Relaxed structures from a DFT study of Mn at the coincidence interface of Cu(111) with C-terminated 3C-SiC(-1-1-1)

They can include metastable forms and reference structures, such as a clean host or a free molecule. Learned potentials proposed many of the starting structures, and made any amorphous part.

A periodic cell (C36Cu90MnSi36, net moment 4.2 μB), relaxed in r2SCAN with the first 31 atoms held:
163
Lattice="8.8487 2.1895 0 -6.3205 6.5684 0 0 0 24.6943" pbc="T T T"
C 0.001 0.001 20.831
C 5.888 1.471 20.833
C -2.095 2.19 20.832
C 0.859 2.926 20.833
C 3.794 3.65 20.831
C -1.263 5.11 20.837
C 1.683 5.849 20.832
C 4.634 6.554 20.833
C -3.376 7.291 20.832
Si -0.4 1.711 21.481
Si 2.542 2.426 21.503
Si 5.48 3.178 21.503
Si -2.523 3.886 21.495
Si 0.427 4.63 21.495
Si 3.36 5.346 21.503
Si -4.638 6.063 21.481
Si -1.692 6.813 21.495
Si 1.25 7.556 21.481
Cu 0.001 0.001 23.526
Cu -1.202 2.199 23.702
Cu 1.297 2.203 23.661
Cu 3.759 2.185 23.695
Cu 6.296 2.212 23.661
Cu 2.542 4.413 23.695
Cu 5.08 4.353 23.695
Cu -3.814 6.512 23.702
Cu 3.789 6.536 23.661
Cu 1.228 6.618 23.702
Cu -2.509 4.327 23.794
Cu 0.038 4.422 23.794
Cu -1.317 6.581 23.794
Cu 0.02 1.451 1.047
Cu -5.07 5.826 1.05
Cu 2.54 1.447 1.088
Cu 5.06 1.481 1.109
Cu -1.25 3.646 1.117
Cu 1.283 3.636 1.109
Cu 3.794 3.649 1.108
Cu 6.328 3.663 1.087
Cu -2.536 5.828 1.119
Cu 2.513 5.835 1.09
Cu 5.038 5.829 1.11
Cu -0.003 5.851 1.119
Cu 1.264 8.045 1.051
Cu 1.271 0.72 3.129
Cu 0.011 2.907 3.148
Cu 7.599 2.921 3.126
Cu 2.527 7.298 3.133
Cu -2.528 2.916 3.158
Cu 2.542 2.907 3.161
Cu 5.067 2.929 3.16
Cu -3.801 5.102 3.154
Cu -1.259 5.104 3.166
Cu 1.268 5.1 3.163
Cu 3.783 5.104 3.165
Cu -2.516 7.297 3.158
Cu 0.011 7.307 3.152
Cu -1.257 2.183 5.208
Cu 1.271 2.181 5.203
Cu 3.812 2.184 5.215
Cu 6.343 2.193 5.2
Cu -2.528 4.369 5.208
Cu 0.004 4.367 5.219
Cu 2.531 4.364 5.228
Cu 5.056 4.378 5.223
Cu -6.308 6.564 5.2
Cu -3.782 6.565 5.204
Cu -1.248 6.563 5.21
Cu 1.275 6.561 5.215
Cu 3.791 6.563 5.217
Cu 0.005 1.451 7.263
Cu 2.536 1.462 7.256
Cu 5.097 1.46 7.259
Cu -1.266 3.637 7.279
Cu 1.263 3.634 7.283
Cu 3.8 3.633 7.292
Cu 6.327 3.649 7.274
Cu -5.039 5.838 7.268
Cu -2.511 5.825 7.26
Cu 0.013 5.823 7.283
Cu 2.538 5.82 7.283
Cu 5.056 5.833 7.283
Cu 1.29 8.019 7.263
Cu 1.254 0.726 9.337
Cu -0.02 2.886 9.339
Cu 7.579 2.902 9.33
Cu -3.779 5.109 9.342
Cu 0.072 7.269 9.338
Cu 2.565 7.281 9.335
Cu -2.543 2.932 9.354
Cu 2.52 2.923 9.361
Cu 5.08 2.944 9.357
Cu -1.229 5.079 9.355
Cu 1.281 5.069 9.359
Cu 3.796 5.096 9.363
Mn -2.484 7.309 9.365
Cu -1.373 2.14 11.38
Cu 6.304 2.061 11.38
Cu 1.185 2.236 11.388
Cu -0.031 4.322 11.443
Cu -2.51 4.434 11.434
Cu 1.372 6.472 11.383
Cu 3.905 6.601 11.392
Cu -3.782 6.661 11.413
Cu 2.522 8.745 11.351
Cu 3.776 2.2 11.504
Cu 5.062 4.346 11.481
Cu 2.572 4.374 11.482
Cu -1.176 6.503 11.465
C 3.796 3.655 13.242
C -1.259 5.113 13.237
C 0.005 0.005 13.332
C 2.963 0.752 13.294
C 0.83 2.931 13.282
C -4.196 4.396 13.289
C 6.727 4.383 13.283
C 1.699 5.828 13.29
C -0.415 8.014 13.288
Si -0.427 1.705 13.879
Si 2.519 2.45 13.881
Si 5.48 3.154 13.877
Si -2.521 3.895 13.894
Si 0.426 4.631 13.896
Si 3.388 5.362 13.878
Si -4.631 6.095 13.888
Si -1.683 6.814 13.901
Si 1.276 7.54 13.881
C -0.424 1.711 15.791
C 2.53 2.443 15.786
C 5.477 3.163 15.784
C -2.521 3.9 15.793
C 0.42 4.627 15.794
C 3.38 5.355 15.785
C -4.625 6.09 15.797
C -1.681 6.811 15.797
C 1.268 7.539 15.794
Si 1.264 1.224 16.41
Si 4.213 1.949 16.413
Si 7.166 2.677 16.409
Si -0.839 3.409 16.421
Si 2.111 4.144 16.413
Si 5.063 4.867 16.412
Si -2.946 5.598 16.423
Si 0.004 6.33 16.422
Si 2.956 7.06 16.411
C 1.266 1.22 18.308
C 4.211 1.947 18.309
C 7.165 2.678 18.308
C -0.836 3.41 18.315
C 2.11 4.143 18.31
C 5.063 4.864 18.309
C -2.947 5.593 18.316
C -0.001 6.33 18.316
C 2.953 7.057 18.308
Si 0.002 0.003 18.927
Si 5.897 1.467 18.937
Si -2.098 2.192 18.936
Si 0.851 2.923 18.937
Si 3.795 3.652 18.936
Si -1.262 5.111 18.945
Si 1.685 5.846 18.937
Si 4.636 6.565 18.937
Si -3.372 7.295 18.937

A slab (C36Cu91MnSi36, net moment 10.3 μB), relaxed in r2SCAN with the first 31 atoms held:
164
Lattice="8.8487 2.1895 0 -6.3205 6.5684 0 0 0 35.66" pbc="T T F"
C 0.001 0 13.914
C 5.888 1.47 13.917
C -2.095 2.189 13.915
C 0.859 2.925 13.917
C 3.794 3.649 13.915
C -1.263 5.109 13.92
C 1.683 5.848 13.915
C 4.634 6.553 13.917
C -3.376 7.29 13.915
Si -0.4 1.71 14.564
Si 2.542 2.425 14.586
Si 5.479 3.177 14.586
Si -2.523 3.885 14.578
Si 0.427 4.629 14.578
Si 3.36 5.345 14.586
Si -4.638 6.062 14.564
Si -1.692 6.812 14.578
Si 1.25 7.555 14.564
Cu 0.001 0 16.609
Cu 1.297 2.202 16.744
Cu 6.296 2.211 16.744
Cu 3.789 6.535 16.744
Cu -1.202 2.198 16.786
Cu 3.759 2.184 16.779
Cu 2.542 4.412 16.779
Cu 5.08 4.352 16.779
Cu -3.814 6.511 16.786
Cu 1.227 6.617 16.786
Cu -2.509 4.326 16.877
Cu 0.038 4.421 16.877
Cu -1.317 6.58 16.877
Mn -2.947 5.595 5.067
C -4.167 4.421 6.332
C -1.321 5.125 6.332
C -3.354 7.239 6.331
C -2.107 2.197 6.544
C 0.843 2.918 6.478
C 3.796 3.648 6.478
C 1.687 5.84 6.478
C -6.31 6.566 6.543
C -0.426 8.021 6.543
Si -0.417 1.705 6.949
Si 2.543 2.378 6.854
Si 5.476 3.163 6.95
Si 0.369 4.638 6.855
Si 3.414 5.391 6.854
Si 1.267 7.537 6.949
Si -2.529 3.903 7.009
Si -4.622 6.079 7.008
Si -1.693 6.803 7.008
C 2.532 2.422 8.832
C 0.412 4.627 8.832
C 3.383 5.36 8.831
C -0.418 1.705 8.892
C 5.477 3.162 8.892
C -2.526 3.895 8.907
C -4.629 6.08 8.906
C -1.688 6.808 8.907
C 1.266 7.539 8.892
Si 2.109 4.137 9.433
Si 1.274 1.22 9.491
Si 4.205 1.945 9.493
Si 7.165 2.676 9.496
Si -0.835 3.414 9.494
Si 5.052 4.869 9.493
Si -2.948 5.593 9.525
Si 0 6.318 9.494
Si 2.956 7.048 9.491
C 1.268 1.219 11.393
C 4.208 1.947 11.395
C 7.165 2.676 11.395
C -0.833 3.409 11.395
C 2.11 4.139 11.363
C 5.057 4.863 11.395
C -2.949 5.591 11.413
C 0.001 6.325 11.395
C 2.951 7.051 11.393
Si 5.896 1.463 12.016
Si -2.1 2.192 12.016
Si 0.854 2.924 12.012
Si 3.789 3.651 12.013
Si -1.26 5.108 12.028
Si 1.685 5.838 12.012
Si -6.317 6.568 12.008
Si 4.633 6.562 12.022
Si -3.372 7.295 12.022
Cu 0.017 1.449 18.832
Cu -5.07 5.825 18.832
Cu 1.263 8.043 18.832
Cu 2.539 1.444 18.87
Cu 5.059 1.476 18.89
Cu -1.25 3.642 18.9
Cu 1.283 3.634 18.89
Cu 3.793 3.645 18.888
Cu 6.326 3.659 18.87
Cu -2.536 5.824 18.9
Cu -0.003 5.848 18.901
Cu 2.515 5.833 18.87
Cu 5.039 5.826 18.889
Cu 1.262 0.716 20.915
Cu -2.532 2.914 20.944
Cu 0.008 2.903 20.937
Cu 2.535 2.903 20.944
Cu 5.059 2.922 20.945
Cu 7.589 2.916 20.917
Cu -3.806 5.098 20.936
Cu 1.263 5.098 20.945
Cu 3.781 5.099 20.944
Cu -2.527 7.291 20.944
Cu 0.002 7.302 20.939
Cu 2.521 7.295 20.916
Cu -1.265 5.101 20.952
Cu -1.267 2.176 22.996
Cu 1.262 2.17 22.997
Cu 3.793 2.176 23.005
Cu 6.321 2.182 22.998
Cu -2.538 4.368 23.001
Cu -0.005 4.363 23.001
Cu 2.52 4.361 23.005
Cu 5.049 4.37 23.005
Cu -3.8 6.555 22.996
Cu -1.266 6.558 23.001
Cu 1.259 6.557 22.996
Cu 3.779 6.556 22.997
Cu 2.523 8.745 22.991
Cu -0.007 1.444 25.063
Cu 2.522 1.445 25.065
Cu 5.052 1.446 25.065
Cu -1.274 3.634 25.064
Cu 1.254 3.632 25.065
Cu 3.784 3.635 25.066
Cu 6.312 3.637 25.064
Cu -5.065 5.825 25.062
Cu -2.536 5.826 25.065
Cu -0.007 5.824 25.064
Cu 2.518 5.823 25.064
Cu 5.046 5.827 25.064
Cu 1.257 8.014 25.063
Cu 1.254 0.708 27.12
Cu -2.542 2.899 27.121
Cu -0.014 2.896 27.122
Cu 2.516 2.898 27.121
Cu 5.045 2.898 27.121
Cu 7.573 2.898 27.12
Cu -3.803 5.089 27.122
Cu -1.275 5.087 27.122
Cu 1.252 5.086 27.122
Cu 3.781 5.089 27.121
Cu -2.537 7.278 27.122
Cu -0.009 7.276 27.122
Cu 2.517 7.277 27.12
Cu -1.277 2.166 29.163
Cu 1.252 2.167 29.163
Cu 3.78 2.167 29.163
Cu 6.308 2.165 29.163
Cu -2.54 4.356 29.164
Cu -0.012 4.355 29.165
Cu 2.517 4.356 29.164
Cu 5.044 4.355 29.163
Cu -3.803 6.546 29.163
Cu -1.275 6.544 29.165
Cu 1.253 6.544 29.164
Cu 3.781 6.546 29.163
Cu 2.517 8.735 29.162

A slab (C36Cu90MnSi36, net moment 13 μB), relaxed in r2SCAN with the first 31 atoms held:
163
Lattice="8.8487 2.1895 0 -6.3205 6.5684 0 0 0 35.66" pbc="T T F"
C 0.001 0 13.914
C 5.888 1.47 13.917
C -2.095 2.189 13.915
C 0.859 2.925 13.917
C 3.794 3.649 13.915
C -1.263 5.109 13.92
C 1.683 5.848 13.915
C 4.634 6.553 13.917
C -3.376 7.29 13.915
Si -0.4 1.71 14.564
Si 2.542 2.425 14.586
Si 5.479 3.177 14.586
Si -2.523 3.885 14.578
Si 0.427 4.629 14.578
Si 3.36 5.345 14.586
Si -4.638 6.062 14.564
Si -1.692 6.812 14.578
Si 1.25 7.555 14.564
Cu 0.001 0 16.609
Cu 1.297 2.202 16.744
Cu 6.296 2.211 16.744
Cu 3.789 6.535 16.744
Cu -1.202 2.198 16.786
Cu 3.759 2.184 16.779
Cu 2.542 4.412 16.779
Cu 5.08 4.352 16.779
Cu -3.814 6.511 16.786
Cu 1.227 6.617 16.786
Cu -2.509 4.326 16.877
Cu 0.038 4.421 16.877
Cu -1.317 6.58 16.877
C 2.951 0.73 6.5
C -2.106 2.189 6.5
C 0.844 2.919 6.5
C 3.794 3.649 6.5
C -4.212 4.378 6.5
C -1.263 5.108 6.501
C 1.687 5.838 6.5
C -6.319 6.568 6.5
C -0.42 8.027 6.5
Si -0.42 1.702 6.936
Si 2.529 2.433 6.936
Si 5.479 3.162 6.936
Si -2.526 3.891 6.936
Si 0.423 4.622 6.937
Si 3.373 5.351 6.936
Si -4.633 6.081 6.935
Si -1.684 6.811 6.937
Si 1.266 7.541 6.936
C -0.42 1.703 8.88
C 2.529 2.433 8.88
C 5.479 3.161 8.88
C -2.526 3.891 8.881
C 0.423 4.623 8.881
C 3.374 5.352 8.88
C -4.633 6.081 8.88
C -1.685 6.811 8.881
C 1.265 7.541 8.88
Si 1.265 1.216 9.495
Si 4.213 1.945 9.496
Si 7.165 2.676 9.495
Si -0.84 3.406 9.497
Si 2.109 4.137 9.496
Si 5.059 4.864 9.496
Si -2.948 5.593 9.497
Si 0 6.326 9.497
Si 2.951 7.055 9.495
C 1.266 1.216 11.39
C 4.211 1.945 11.392
C 7.165 2.676 11.39
C -0.837 3.407 11.393
C 2.11 4.139 11.392
C 5.06 4.862 11.392
C -2.949 5.591 11.393
C -0.001 6.328 11.393
C 2.951 7.055 11.39
Si 0.002 0 12.015
Si 5.897 1.464 12.023
Si -2.1 2.19 12.022
Si 0.85 2.92 12.023
Si 3.794 3.649 12.023
Si -1.262 5.109 12.028
Si 1.684 5.843 12.022
Si 4.634 6.563 12.023
Si -3.372 7.293 12.022
Cu 0.018 1.45 18.832
Cu -5.071 5.826 18.83
Cu 1.262 8.045 18.834
Cu 2.539 1.444 18.87
Cu 5.059 1.478 18.89
Cu -1.25 3.644 18.9
Cu 1.283 3.634 18.889
Cu 3.793 3.646 18.888
Cu 6.326 3.661 18.87
Cu -2.536 5.826 18.9
Cu -0.003 5.849 18.901
Cu 2.514 5.834 18.869
Cu 5.039 5.828 18.887
Cu 1.262 0.719 20.916
Cu -2.532 2.917 20.944
Cu 0.008 2.905 20.936
Cu 2.536 2.904 20.945
Cu 5.06 2.924 20.947
Cu 7.588 2.917 20.918
Cu -3.808 5.103 20.934
Cu 1.263 5.099 20.945
Cu 3.784 5.102 20.942
Cu -2.525 7.293 20.947
Cu 0.002 7.304 20.941
Cu 2.52 7.294 20.915
Cu -1.265 5.104 20.953
Cu -1.267 2.179 22.994
Cu 1.262 2.173 22.996
Cu 3.793 2.179 23.009
Cu 6.321 2.184 23.002
Cu -2.543 4.375 22.995
Cu -0.005 4.365 23
Cu 2.527 4.366 22.998
Cu 5.053 4.373 23.006
Cu -3.801 6.56 22.998
Cu -1.265 6.56 23.006
Cu 1.259 6.557 22.998
Cu 3.78 6.558 22.996
Cu 2.522 8.741 22.985
Cu -0.007 1.436 25.054
Cu 5.053 1.449 25.07
Cu 2.519 1.452 25.072
Cu -1.283 3.644 25.055
Cu 1.265 3.64 25.057
Cu 3.791 3.64 25.068
Cu 6.319 3.642 25.071
Cu -5.064 5.825 25.062
Cu -2.54 5.834 25.066
Cu -0.007 5.821 25.072
Cu 2.521 5.828 25.063
Cu 5.045 5.832 25.064
Cu 1.256 8.011 25.064
Cu 1.276 0.696 27.131
Cu -2.566 2.894 27.133
Cu 2.542 2.909 27.134
Cu 5.053 2.9 27.128
Cu 7.565 2.879 27.132
Cu -3.798 5.086 27.124
Cu -1.291 5.111 27.135
Cu 1.258 5.117 27.134
Cu 3.773 5.096 27.124
Cu -2.537 7.29 27.129
Cu -0.014 7.277 27.129
Cu 2.525 7.289 27.123
Mn -0.012 2.902 27.176
Cu -1.291 2.163 29.235
Cu 1.267 2.163 29.235
Cu 3.788 2.168 29.178
Cu 6.304 2.167 29.177
Cu -2.534 4.356 29.172
Cu -0.01 4.378 29.237
Cu 2.511 4.36 29.171
Cu 5.032 4.357 29.173
Cu -3.793 6.543 29.172
Cu -1.274 6.556 29.179
Cu 1.258 6.562 29.173
Cu 3.783 6.552 29.166
Cu 2.52 8.747 29.169

A slab (C36Cu90MnSi36, net moment 10.3 μB), relaxed in r2SCAN with the first 31 atoms held:
163
Lattice="8.8487 2.1895 0 -6.3205 6.5684 0 0 0 35.66" pbc="T T F"
C 0.001 0 13.914
C 5.888 1.47 13.917
C -2.095 2.189 13.915
C 0.859 2.925 13.917
C 3.794 3.649 13.915
C -1.263 5.109 13.92
C 1.683 5.848 13.915
C 4.634 6.553 13.917
C -3.376 7.29 13.915
Si -0.4 1.71 14.564
Si 2.542 2.425 14.586
Si 5.479 3.177 14.586
Si -2.523 3.885 14.578
Si 0.427 4.629 14.578
Si 3.36 5.345 14.586
Si -4.638 6.062 14.564
Si -1.692 6.812 14.578
Si 1.25 7.555 14.564
Cu 0.001 0 16.609
Cu 1.297 2.202 16.744
Cu 6.296 2.211 16.744
Cu 3.789 6.535 16.744
Cu -1.202 2.198 16.786
Cu 3.759 2.184 16.779
Cu 2.542 4.412 16.779
Cu 5.08 4.352 16.779
Cu -3.814 6.511 16.786
Cu 1.227 6.617 16.786
Cu -2.509 4.326 16.877
Cu 0.038 4.421 16.877
Cu -1.317 6.58 16.877
Mn 4.215 1.946 5.065
C 2.995 0.773 6.332
C 5.841 1.476 6.332
C 3.808 3.59 6.331
C 0.001 0.003 6.478
C 0.852 2.918 6.544
C -4.21 4.379 6.479
C 6.737 4.373 6.544
C -1.265 5.117 6.544
C 1.685 5.837 6.478
Si -0.419 1.7 6.95
Si 3.386 5.298 6.854
Si -4.593 6.121 6.854
Si 1.211 7.557 6.854
Si 2.54 2.43 7.008
Si 5.47 3.154 7.008
Si -2.53 3.894 6.951
Si 0.425 4.626 6.951
Si -1.688 6.823 7.009
C 3.376 5.341 8.832
C -4.625 6.09 8.831
C 1.253 7.545 8.831
C -0.42 1.701 8.892
C 2.533 2.433 8.907
C 5.475 3.159 8.907
C -2.528 3.892 8.893
C 0.425 4.626 8.893
C -1.687 6.816 8.907
Si 2.951 7.055 9.431
Si 1.27 1.21 9.491
Si 4.213 1.946 9.524
Si 7.164 2.668 9.491
Si -0.84 3.407 9.499
Si 2.116 4.141 9.493
Si 5.05 4.864 9.493
Si -2.956 5.599 9.494
Si 0.004 6.334 9.494
C 1.266 1.212 11.393
C 4.211 1.946 11.413
C 7.167 2.673 11.393
C -0.837 3.407 11.397
C 2.112 4.143 11.395
C 5.057 4.865 11.395
C -2.954 5.591 11.395
C 0.002 6.331 11.395
C 2.951 7.055 11.361
Si 5.899 1.464 12.022
Si -2.101 2.189 12.016
Si 0.852 2.92 12.016
Si 3.793 3.651 12.023
Si -1.263 5.111 12.021
Si 1.687 5.847 12.012
Si 4.629 6.565 12.012
Si -3.373 7.292 12.022
Si 2.531 8.753 12.004
Cu 0.018 1.45 18.832
Cu -5.069 5.825 18.831
Cu 1.264 8.044 18.832
Cu 2.539 1.444 18.87
Cu 5.06 1.478 18.89
Cu -1.25 3.643 18.9
Cu 1.282 3.634 18.891
Cu 3.793 3.646 18.887
Cu 6.326 3.661 18.871
Cu -2.535 5.825 18.901
Cu -0.003 5.848 18.902
Cu 2.515 5.834 18.87
Cu 5.039 5.827 18.889
Cu 1.262 0.715 20.914
Cu -2.532 2.915 20.945
Cu 0.008 2.902 20.938
Cu 2.535 2.901 20.945
Cu 5.058 2.922 20.945
Cu 7.587 2.916 20.916
Cu -3.805 5.1 20.936
Cu 1.264 5.097 20.945
Cu 3.781 5.099 20.943
Cu -2.525 7.292 20.945
Cu 0.003 7.303 20.938
Cu 2.521 7.295 20.916
Cu -1.264 5.101 20.954
Cu -1.269 2.177 22.997
Cu 1.263 2.169 22.998
Cu 3.793 2.177 23.012
Cu 6.318 2.183 22.997
Cu -2.537 4.371 23.002
Cu -0.003 4.362 23.002
Cu 2.522 4.36 23.004
Cu 5.047 4.372 23.006
Cu -3.798 6.559 22.996
Cu -1.264 6.561 23.002
Cu 1.261 6.557 22.993
Cu 3.781 6.558 22.993
Cu 2.522 8.746 22.988
Cu -0.009 1.442 25.06
Cu 2.525 1.446 25.075
Cu 5.05 1.446 25.075
Cu -1.273 3.634 25.062
Cu 1.26 3.626 25.063
Cu 3.785 3.632 25.076
Cu 6.306 3.634 25.061
Cu -5.065 5.828 25.056
Cu -2.534 5.834 25.063
Cu -0.004 5.823 25.062
Cu 2.522 5.822 25.056
Cu 5.046 5.829 25.062
Cu 1.255 8.013 25.055
Cu 1.261 0.713 27.118
Cu -2.539 2.895 27.11
Cu -0.01 2.9 27.111
Cu 7.57 2.899 27.105
Cu -3.799 5.092 27.107
Cu -1.277 5.088 27.112
Cu 1.255 5.081 27.108
Cu 3.783 5.081 27.118
Cu -0.016 7.278 27.12
Cu 2.518 7.277 27.105
Cu 2.537 2.886 27.157
Cu 5.027 2.887 27.155
Cu -2.535 7.301 27.158
Cu 1.229 2.166 29.131
Cu 6.335 2.164 29.128
Cu 2.507 4.379 29.131
Cu 5.057 4.377 29.131
Cu -3.816 6.527 29.13
Cu -1.259 6.523 29.134
Cu -1.285 2.166 29.158
Cu -0.006 4.347 29.161
Cu -2.535 4.364 29.16
Cu 1.252 6.55 29.158
Cu 3.78 6.541 29.157
Cu 2.524 8.734 29.156

A slab (C36Cu90MnSi36, net moment 13.3 μB), relaxed in r2SCAN with the first 31 atoms held:
163
Lattice="8.8487 2.1895 0 -6.3205 6.5684 0 0 0 35.66" pbc="T T F"
C 0.001 0 13.914
C 5.888 1.47 13.917
C -2.095 2.189 13.915
C 0.859 2.925 13.917
C 3.794 3.649 13.915
C -1.263 5.109 13.92
C 1.683 5.848 13.915
C 4.634 6.553 13.917
C -3.376 7.29 13.915
Si -0.4 1.71 14.564
Si 2.542 2.425 14.586
Si 5.479 3.177 14.586
Si -2.523 3.885 14.578
Si 0.427 4.629 14.578
Si 3.36 5.345 14.586
Si -4.638 6.062 14.564
Si -1.692 6.812 14.578
Si 1.25 7.555 14.564
Cu 0.001 0 16.609
Cu 1.297 2.202 16.744
Cu 6.296 2.211 16.744
Cu 3.789 6.535 16.744
Cu -1.202 2.198 16.786
Cu 3.759 2.184 16.779
Cu 2.542 4.412 16.779
Cu 5.08 4.352 16.779
Cu -3.814 6.511 16.786
Cu 1.227 6.617 16.786
Cu -2.509 4.326 16.877
Cu 0.038 4.421 16.877
Cu -1.317 6.58 16.877
C 0.002 0 6.5
C 2.951 0.73 6.5
C 5.9 1.459 6.5
C -2.105 2.189 6.5
C 0.844 2.92 6.5
C 3.794 3.649 6.5
C -4.212 4.379 6.5
C -1.262 5.109 6.501
C 1.687 5.839 6.5
Si -0.42 1.703 6.936
Si 2.53 2.433 6.936
Si 5.479 3.162 6.936
Si -2.526 3.892 6.937
Si 0.423 4.623 6.937
Si 3.373 5.352 6.936
Si -4.633 6.082 6.936
Si -1.684 6.812 6.937
Si 1.266 7.542 6.936
C -0.42 1.704 8.88
C 2.529 2.434 8.88
C 5.479 3.162 8.88
C -2.526 3.892 8.881
C 0.423 4.624 8.881
C 3.374 5.352 8.88
C -4.633 6.082 8.88
C -1.685 6.812 8.881
C 1.265 7.542 8.88
Si 1.266 1.217 9.495
Si 4.214 1.946 9.496
Si 7.165 2.676 9.495
Si -0.839 3.407 9.497
Si 2.109 4.138 9.496
Si 5.059 4.865 9.496
Si -2.948 5.594 9.497
Si 0 6.327 9.497
Si 2.951 7.055 9.495
C 1.266 1.216 11.39
C 4.211 1.946 11.392
C 7.165 2.676 11.39
C -0.837 3.407 11.393
C 2.11 4.139 11.393
C 5.061 4.863 11.393
C -2.949 5.591 11.393
C -0.001 6.329 11.393
C 2.951 7.055 11.39
Si 0.001 0 12.015
Si 5.897 1.464 12.023
Si -2.1 2.19 12.022
Si 0.85 2.92 12.023
Si 3.794 3.649 12.023
Si -1.262 5.109 12.028
Si 1.684 5.843 12.022
Si 4.634 6.563 12.023
Si -3.372 7.293 12.022
Cu 0.018 1.451 18.832
Cu -5.07 5.826 18.832
Cu 1.263 8.045 18.832
Cu 2.54 1.445 18.871
Cu 5.06 1.478 18.89
Cu -1.249 3.644 18.9
Cu 1.284 3.635 18.889
Cu 3.793 3.647 18.888
Cu 6.326 3.661 18.87
Cu -2.536 5.826 18.9
Cu -0.003 5.849 18.9
Cu 2.515 5.835 18.87
Cu 5.038 5.828 18.889
Cu 1.263 0.72 20.916
Cu -2.532 2.917 20.943
Cu 0.01 2.906 20.936
Cu 2.537 2.905 20.946
Cu 5.06 2.924 20.947
Cu 7.589 2.918 20.917
Cu -3.805 5.103 20.936
Cu 1.265 5.101 20.944
Cu 3.781 5.102 20.944
Cu -2.525 7.295 20.946
Cu 0.004 7.305 20.939
Cu 2.522 7.298 20.916
Cu -1.264 5.104 20.952
Cu -1.266 2.179 22.992
Cu 1.264 2.173 22.998
Cu 3.794 2.179 23.011
Cu 6.321 2.184 22.999
Cu -2.537 4.372 22.998
Cu -0.003 4.367 22.997
Cu 2.523 4.364 23.006
Cu 5.05 4.373 23.005
Cu -3.799 6.559 22.997
Cu -1.264 6.562 23.002
Cu 1.262 6.56 22.995
Cu 3.781 6.56 22.996
Cu 2.524 8.748 22.991
Cu -0.005 1.448 25.06
Cu 2.524 1.449 25.072
Cu 5.053 1.45 25.072
Cu -1.272 3.638 25.055
Cu 1.256 3.636 25.064
Cu 3.786 3.638 25.073
Cu 6.314 3.64 25.062
Cu -5.064 5.829 25.062
Cu -2.535 5.831 25.063
Cu -0.006 5.828 25.061
Cu 2.52 5.827 25.064
Cu 5.047 5.83 25.061
Cu 1.259 8.018 25.063
Cu 1.258 0.714 27.121
Cu -2.538 2.904 27.112
Cu -0.014 2.903 27.112
Cu 2.522 2.901 27.139
Cu 5.043 2.9 27.138
Cu 7.578 2.905 27.114
Cu -3.8 5.089 27.116
Cu -1.273 5.089 27.113
Cu 1.251 5.092 27.116
Cu 3.782 5.092 27.122
Cu -2.536 7.287 27.14
Cu -0.009 7.282 27.123
Cu 2.519 7.282 27.122
Cu -1.286 2.173 29.159
Cu 1.217 2.164 29.164
Cu 6.345 2.174 29.164
Cu -0.008 4.349 29.161
Cu -2.53 4.368 29.16
Cu 2.497 4.388 29.166
Cu 5.057 4.394 29.164
Cu -3.815 6.518 29.165
Cu -1.25 6.522 29.165
Cu 3.776 6.544 29.166
Cu 1.253 6.558 29.167
Cu 2.527 8.737 29.166
Mn 3.781 2.171 29.406
